Relaxed structures from a DFT study of the gas-phase oxidative addition Ru(CO)3 + CH3OH → RuH(CH3O)(CO)3

They can include metastable forms and fragments. Learned potentials proposed many of the starting structures.

A free molecule (4 C, 4 H, 4 O and 1 Ru atoms, singlet), relaxed in ωB97X-D3(BJ):
13
pbc="F F F"
Ru 0.743 0.13 0.125
C -2.113 -0.114 -0.83
H -2.711 0.244 -1.688
H -2.426 0.472 0.057
H -2.387 -1.172 -0.653
O -0.748 0.013 -1.125
C 1.876 -0.297 -1.448
O 2.529 -0.609 -2.317
C 2.224 0.787 1.089
O 3.114 1.218 1.667
C -0.36 0.268 1.716
O -0.954 0.285 2.683
H 1.213 -1.227 0.724

The reactants' complex (4 C, 4 H, 4 O and 1 Ru atoms, singlet), relaxed in ωB97X-D3(BJ):
13
pbc="F F F"
Ru 0.899 0.524 0.036
C 2.16 -0.778 -0.559
O 2.895 -1.649 -0.713
C -0.178 0.852 1.574
O -0.724 0.872 2.587
C 2.274 1.429 0.861
O 3.129 2.021 1.351
C -2.064 -0.456 -0.672
H -2.095 -1.209 0.13
H -2.741 -0.739 -1.492
H -2.364 0.52 -0.27
O -0.725 -0.299 -1.173
H -0.467 -1.089 -1.66
